Relaxed crystal structures

MgHf4N5 (I4/m), relaxed in r2SCAN+rVV10:
{"group": "I4/m", "cell": {"a": 7.098, "c": 4.471}, "sites": [["Mg", "2a", 0, 0, 0], ["Hf", "8h", 0.2015, 0.3959, 0], ["N", "2b", 0, 0, 0.5], ["N", "8h", 0.0962, 0.7024, 0]]}

Sc2Zr3N4 (P-3m1), relaxed in r2SCAN+rVV10:
{"group": "P-3m1", "cell": {"a": 3.222, "c": 13.067}, "sites": [["Sc", "2d", "1/3", "2/3", 0.202], ["Zr", "1a", 0, 0, 0], ["Zr", "2d", "1/3", "2/3", 0.6023], ["N", "2c", 0, 0, 0.2976], ["N", "2d", "1/3", "2/3", 0.9025]]}

Sc2Zr3N4 (C2/m), relaxed in r2SCAN+rVV10:
{"group": "I2/m", "cell": {"a": 7.251, "b": 4.515, "c": 7.206, "beta": 90.01}, "sites": [["Zr", "2a", 0, 0, 0], ["Zr", "4i", 0.1885, 0, 0.392], ["Sc", "4i", 0.609, 0, 0.1887], ["N", "4i", 0.0996, 0, 0.7006], ["N", "4i", 0.3034, 0, 0.0975]]}

Zr5N6 (C2/m), relaxed in r2SCAN+rVV10:
{"group": "C2/m", "cell": {"a": 5.578, "b": 9.643, "c": 5.551, "beta": 109.37}, "sites": [["Zr", "2a", 0, 0, 0], ["Zr", "4g", 0, 0.3401, 0], ["Zr", "4h", 0, 0.1671, 0.5], ["N", "4i", 0.2361, 0, 0.7563], ["N", "8j", 0.2371, 0.1747, 0.2398]]}
